Relaxed surfaces of FeSbSe (P21/c)

Miller indices refer to the conventional cell with roughly a = 6.2 Å, b = 6.1 Å, c = 6.2 Å, beta = 113.0°. A slab's termination, or an adsorbate's site, needn't be the most stable one. Unless it was free, the lattice is the bulk crystal's, which may come from another functional.

A (010) slab (8 Fe, 8 Sb and 8 Se atoms), relaxed in r2SCAN+rVV10:
24
Lattice="6.1815 0 0 -2.4612 5.6775 0 0 0 25.0767" pbc="T T F"
Se 1.743 0.924 7.09
Sb 3.941 3.485 7.057
Fe -0.163 4.62 8.059
Fe 3.771 1.131 8.153
Sb -0.08 2.144 8.732
Se 1.992 4.694 8.772
Se 3.174 1.872 10.194
Sb -1.284 4.98 10.201
Fe 2.664 3.978 10.967
Fe 1.048 1.702 11.066
Sb 4.987 0.706 11.86
Se 0.529 3.828 11.855
Se 1.759 0.99 13.221
Sb 3.757 3.545 13.216
Fe -0.183 4.54 14.011
Fe 3.895 1.14 14.109
Sb -0.053 2.141 14.875
Se 1.944 4.711 14.883
Se 3.223 1.855 16.305
Sb -1.31 4.982 16.345
Fe 2.54 3.97 16.924
Fe 1.067 1.781 17.017
Sb 5.172 0.647 18.019
Se 0.512 3.762 17.987

A (001) slab (8 Fe, 8 Sb and 8 Se atoms), relaxed in r2SCAN+rVV10:
24
Lattice="6.0774 0 0 0 6.1815 0 0 0 24.2176" pbc="T T F"
Sb 0.907 1.318 7.296
Se 2.205 4.256 7.39
Fe 3.027 0.157 7.759
Fe 0.144 3.486 8.2
Se 5.216 5.587 8.195
Sb 3.901 2.441 8.431
Sb 2.172 0.051 10.04
Se 0.852 3.006 10.276
Fe 6.01 5.119 10.41
Fe 2.992 2.291 10.963
Se 3.873 4.408 11.121
Sb 5.241 1.189 11.388
Sb 0.837 4.992 12.83
Se 2.205 1.774 13.097
Fe 3.086 3.891 13.254
Fe 0.067 1.062 13.808
Se 5.226 3.176 13.942
Sb 3.906 6.131 14.177
Sb 2.177 3.741 15.787
Se 0.862 0.594 16.023
Fe 5.934 2.695 16.018
Fe 3.051 6.024 16.459
Se 3.872 1.926 16.827
Sb 5.17 4.863 16.922

A (100) slab (8 Fe, 8 Sb and 8 Se atoms), relaxed in r2SCAN+rVV10:
24
Lattice="6.0774 0 0 0 6.188 0 0 0 23.9639" pbc="T T F"
Se 3.919 0.045 7.209
Se 5.197 3.139 7.209
Fe 5.927 1.039 7.692
Fe 3.189 4.133 7.692
Sb 2.17 1.88 8.194
Sb 0.868 4.974 8.194
Sb 5.201 1.1 10.016
Sb 3.915 4.194 10.016
Fe 2.978 1.968 10.796
Fe 0.061 5.062 10.796
Se 0.834 2.9 11.131
Se 2.205 5.994 11.131
Se 3.872 2.652 12.833
Se 5.244 5.746 12.833
Fe 3.1 0.491 13.168
Fe 6.016 3.585 13.168
Sb 0.877 1.358 13.948
Sb 2.162 4.452 13.948
Sb 3.907 0.578 15.77
Sb 5.209 3.672 15.77
Fe 0.15 1.419 16.272
Fe 2.888 4.513 16.272
Se 2.158 2.414 16.755
Se 0.88 5.508 16.755

A (11-1) slab (12 Fe, 12 Sb and 12 Se atoms), relaxed in r2SCAN+rVV10:
36
Lattice="6.7878 0 0 -3.388 7.9791 0 0 0 25.7543" pbc="T T F"
Se -1.681 4.774 7.251
Sb 1.642 4.959 7.532
Se 3.449 1.7 8.221
Sb -0.061 1.517 8.399
Fe 3.712 3.971 8.851
Fe -0.325 4.041 8.979
Fe 1.345 7.939 8.987
Fe 2.051 0.136 9.067
Sb 3.488 6.512 9.342
Se -0.1 6.303 9.716
Sb 1.751 3.733 10.492
Se 4.99 3.579 10.72
Se 1.768 1.089 11.101
Sb 5.041 0.914 11.273
Se 3.473 6.33 12.16
Sb -0.057 6.165 12.417
Fe 0.293 0.613 12.812
Fe 3.095 0.665 12.942
Fe 4.784 4.564 12.872
Fe 2.004 4.693 12.882
Sb 0.057 3.093 13.337
Se 3.315 2.928 13.595
Sb 5.134 0.365 14.482
Se 1.62 0.19 14.653
Se 1.798 5.678 15.035
Sb -1.751 5.525 15.263
Se 0.1 2.955 16.038
Sb 3.3 2.745 16.412
Fe 1.337 1.143 16.688
Fe 5.443 1.318 16.768
Fe 0.325 5.217 16.775
Fe 3.076 5.287 16.904
Sb 0.061 7.741 17.355
Se 3.339 7.558 17.533
Sb -1.642 4.298 18.223
Se 1.681 4.484 18.503
